Relaxed point defects in RuAl3O6 (R3)

Each is one defect in a periodic cell, named by the atoms that it adds and removes. Nearby atoms may have rearranged, and its site needn't be the most stable one. Unless it was free, the lattice is the bulk crystal's, which may come from another functional.

One O vacancy (Al39O77Ru13, net moment 13 μB), relaxed in r2SCAN:
129
Lattice="-2.4411 9.8654 4.4188 9.7643 -2.8187 4.4188 7.3232 7.0468 -4.4188" pbc="T T T"
Al 7.331 7.01 -2.475
Al 7.319 4.208 -1.984
Al 4.89 8.459 -1.967
Al 9.77 8.453 -1.975
O 6.515 5.698 -1.167
O 4.123 4.177 -1.128
O 9.009 4.17 -1.134
O 11.405 5.718 -1.127
O 3.998 7.023 -1.137
O 8.871 7.025 -1.134
O 6.575 8.428 -1.099
O 8.993 9.949 -1.138
O 6.476 11.245 -1.144
Al 7.369 9.914 -0.255
Al 2.421 1.403 -0.219
Al 4.888 5.64 -0.229
Al 9.767 5.637 -0.216
Al 14.643 5.642 -0.209
Al 4.864 14.006 -0.243
Ru 4.872 2.827 0.226
Ru 9.759 2.818 0.227
Ru 2.435 7.05 0.22
Ru 7.297 7.06 0.208
Ru 12.206 7.057 0.227
Ru 9.777 11.27 0.222
Ru 5.019 11.04 0.392
O 3.257 0.209 1.144
O 5.882 1.301 1.145
O 3.058 2.711 1.136
O 7.938 2.719 1.138
O 12.834 2.711 1.15
O 0.833 4.454 1.142
O 5.7 4.491 1.137
O 10.575 4.465 1.147
O 3.458 5.545 1.144
O 8.32 5.548 1.133
O 13.215 5.529 1.148
O 5.501 7.014 1.134
O 10.369 6.951 1.141
O 13.025 8.665 1.146
O 10.755 9.749 1.139
O 5.691 12.856 1.145
O 3.451 13.953 1.13
O 5.511 15.359 1.135
O 1.004 1.29 1.16
O 15.472 4.457 1.152
O 15.27 6.951 1.165
O 3.223 8.652 1.171
O 8.066 8.744 1.155
O 3.072 11.108 1.187
O 7.917 11.159 1.179
O 10.569 12.889 1.158
O 8.335 13.973 1.159
Al 4.888 -0.011 1.95
Al 2.465 4.24 1.948
Al 7.319 4.245 1.94
Al 12.204 4.235 1.948
Al 9.741 8.46 1.941
Al 4.884 8.569 1.912
Al 2.458 12.65 1.939
Al 7.315 12.698 1.944
Al 14.655 8.485 2.026
Al 0.009 5.637 2.449
Al 4.878 5.673 2.448
Al 9.765 5.651 2.449
Al 7.316 1.413 2.456
Al 12.207 1.408 2.458
Al 2.409 9.862 2.461
Al 7.41 9.909 2.513
Al 12.23 9.855 2.454
Al 9.762 14.093 2.461
O 6.431 8.498 3.209
O 13.9 9.791 3.236
O 8.958 -1.33 3.283
O 6.437 -0.024 3.286
O 11.305 -0.024 3.282
O 4.126 1.367 3.279
O 9.006 1.364 3.274
O 6.526 2.905 3.276
O 11.401 2.896 3.277
O 4.011 4.213 3.265
O 8.874 4.217 3.277
O 1.693 5.584 3.291
O 6.562 5.617 3.278
O 11.446 5.601 3.286
O -0.797 7.118 3.284
O 4.071 7.133 3.308
O 8.953 7.148 3.27
O 13.879 7.088 3.335
O 1.536 8.428 3.3
O 11.328 8.431 3.293
O -0.777 9.83 3.27
O 4.111 9.812 3.294
O 9.049 9.828 3.301
O 1.624 11.346 3.298
O 6.504 11.333 3.279
O 11.419 11.347 3.284
O 13.758 12.646 3.277
O 3.987 12.656 3.286
O 8.879 12.658 3.303
O 11.453 14.04 3.292
Al 4.883 2.83 4.197
Al 9.757 2.823 4.204
Al 2.43 7.056 4.224
Al 7.309 7.075 4.188
Al 12.22 7.058 4.218
Al 4.872 11.284 4.209
Al 9.794 11.289 4.218
Ru 7.32 4.236 4.639
Ru -0.01 8.459 4.638
Ru 4.886 8.455 4.615
Ru 12.218 12.681 4.646
Ru 9.758 0.007 4.652
Ru 9.771 8.454 4.65
O 5.488 4.117 5.544
O 7.919 8.355 5.541
O 8.337 2.708 5.556
O 10.383 4.125 5.567
O 8.123 5.869 5.553
O 5.867 6.942 5.553
O 10.748 6.928 5.571
O 3.057 8.329 5.579
O 5.682 10.087 5.557
O 10.59 10.083 5.572
O 8.332 11.164 5.561
Al 4.88 5.628 6.369
Al 9.737 5.637 6.37
Al 7.314 9.873 6.368
Al 7.311 7.048 6.869
